Relaxed surfaces of CuCo2S4 (Fd-3m)

Miller indices refer to the conventional cell with roughly a = 9.5 Å. A slab's termination, or an adsorbate's site, needn't be the most stable one. Unless it was free, the lattice is the bulk crystal's, which may come from another functional.

A (100) slab with CO added as an adsorbate (1 C, 16 Co, 8 Cu, 1 O and 32 S atoms), relaxed in RPBE with the first 41 atoms held:
58
Lattice="9.5749 0 0 0 9.5749 0 0 0 23.7149" pbc="T T F"
Cu 1.197 8.378 6.379
S 9.332 0.243 6.988
S 2.206 2.557 6.976
S 0.188 4.625 6.976
S 2.636 6.938 6.988
S 7.018 7.369 6.976
S 4.95 9.387 6.976
S 7.289 2.286 7.127
S 4.679 4.896 7.127
Co 7.107 0.012 7.237
Co 9.563 2.468 7.237
Co 2.406 4.713 7.237
Co 4.862 7.169 7.237
Cu 3.584 1.19 8.173
Cu 8.385 5.991 8.173
Co 9.532 0.043 9.4
S 7.301 0.154 9.365
S 9.421 2.274 9.365
Co 7.186 2.389 9.443
Co 4.783 4.792 9.443
S 2.548 4.907 9.365
S 4.668 7.027 9.365
Co 2.437 7.138 9.4
S 0.147 7.328 9.496
S 2.247 9.428 9.496
S 4.909 2.516 9.557
S 7.059 4.666 9.557
Cu 1.197 3.591 10.607
Cu 5.984 8.378 10.607
S 7.034 2.54 11.719
S 4.934 4.641 11.719
S 2.272 7.303 11.658
S 0.122 9.453 11.658
Co 2.398 0.005 11.772
Co 4.744 2.351 11.815
Co 7.224 4.83 11.815
Co 9.57 7.176 11.772
S 4.633 0.12 11.85
S 2.514 2.239 11.85
S 9.455 4.942 11.85
S 7.336 7.061 11.85
Cu 8.379 1.195 13.047
Cu 3.589 5.986 13.047
Co 2.354 2.404 13.981
Co 0.038 4.776 13.981
Co 7.171 7.219 13.981
Co 4.799 9.536 13.981
S 2.54 0.146 14.096
S 9.428 7.034 14.098
S 4.637 2.244 14.167
S 0.185 2.567 14.244
S 2.208 4.613 14.244
S 7.331 4.939 14.167
S 4.962 7.366 14.244
S 7.008 9.389 14.244
Cu 5.974 3.602 15.383
C 5.95 3.614 17.232
O 5.926 3.623 18.378

A (100) slab with CO added as an adsorbate (1 C, 16 Co, 8 Cu, 1 O and 32 S atoms), relaxed in RPBE with the first 41 atoms held:
58
Lattice="9.5749 0 0 0 9.5749 0 0 0 23.7149" pbc="T T F"
Cu 1.197 8.378 6.379
S 9.332 0.243 6.988
S 2.206 2.557 6.976
S 0.188 4.625 6.976
S 2.636 6.938 6.988
S 7.018 7.369 6.976
S 4.95 9.387 6.976
S 7.289 2.286 7.127
S 4.679 4.896 7.127
Co 7.107 0.012 7.237
Co 9.563 2.468 7.237
Co 2.406 4.713 7.237
Co 4.862 7.169 7.237
Cu 3.584 1.19 8.173
Cu 8.385 5.991 8.173
Co 9.532 0.043 9.4
S 7.301 0.154 9.365
S 9.421 2.274 9.365
Co 7.186 2.389 9.443
Co 4.783 4.792 9.443
S 2.548 4.907 9.365
S 4.668 7.027 9.365
Co 2.437 7.138 9.4
S 0.147 7.328 9.496
S 2.247 9.428 9.496
S 4.909 2.516 9.557
S 7.059 4.666 9.557
Cu 1.197 3.591 10.607
Cu 5.984 8.378 10.607
S 7.034 2.54 11.719
S 4.934 4.641 11.719
S 2.272 7.303 11.658
S 0.122 9.453 11.658
Co 2.398 0.005 11.772
Co 4.744 2.351 11.815
Co 7.224 4.83 11.815
Co 9.57 7.176 11.772
S 4.633 0.12 11.85
S 2.514 2.239 11.85
S 9.455 4.942 11.85
S 7.336 7.061 11.85
Cu 8.373 1.18 13.033
Cu 3.577 5.975 13.051
Cu 6.067 3.71 13.818
S 2.51 0.08 14.049
Co 0.016 4.814 13.959
Co 7.197 7.215 13.972
Co 4.785 9.506 13.967
S 9.468 7.092 14.075
S 4.573 2.151 14.21
Co 2.308 2.386 14.216
S 4.976 7.338 14.233
S 6.994 9.381 14.221
S 0.049 2.621 14.256
S 2.167 4.68 14.282
S 7.477 5.108 14.703
C 2.232 2.324 15.987
O 2.197 2.263 17.136

A (100) slab (16 Co, 8 Cu and 32 S atoms), relaxed in RPBE with the first 41 atoms held:
56
Lattice="9.5749 0 0 0 9.5749 0 0 0 23.7149" pbc="T T F"
Cu 1.197 8.378 6.379
S 9.332 0.243 6.988
S 2.206 2.557 6.976
S 0.188 4.625 6.976
S 2.636 6.938 6.988
S 7.018 7.369 6.976
S 4.95 9.387 6.976
S 7.289 2.286 7.127
S 4.679 4.896 7.127
Co 7.107 0.012 7.237
Co 9.563 2.468 7.237
Co 2.406 4.713 7.237
Co 4.862 7.169 7.237
Cu 3.584 1.19 8.173
Cu 8.385 5.991 8.173
Co 9.532 0.043 9.4
S 7.301 0.154 9.365
S 9.421 2.274 9.365
Co 7.186 2.389 9.443
Co 4.783 4.792 9.443
S 2.548 4.907 9.365
S 4.668 7.027 9.365
Co 2.437 7.138 9.4
S 0.147 7.328 9.496
S 2.247 9.428 9.496
S 4.909 2.516 9.557
S 7.059 4.666 9.557
Cu 1.197 3.591 10.607
Cu 5.984 8.378 10.607
S 7.034 2.54 11.719
S 4.934 4.641 11.719
S 2.272 7.303 11.658
S 0.122 9.453 11.658
Co 2.398 0.005 11.772
Co 4.744 2.351 11.815
Co 7.224 4.83 11.815
Co 9.57 7.176 11.772
S 4.633 0.12 11.85
S 2.514 2.239 11.85
S 9.455 4.942 11.85
S 7.336 7.061 11.85
Cu 8.373 1.202 13.041
Cu 3.596 5.979 13.042
Co 2.316 2.379 13.98
Co 0.075 4.803 13.98
Co 7.196 7.258 13.98
Co 4.772 9.499 13.98
S 2.498 0.105 14.084
S 9.469 7.076 14.086
S 4.54 2.147 14.231
S 0.162 2.583 14.242
S 2.228 4.6 14.242
S 7.427 5.036 14.231
S 4.975 7.346 14.242
S 6.993 9.411 14.242
Cu 5.984 3.591 14.823
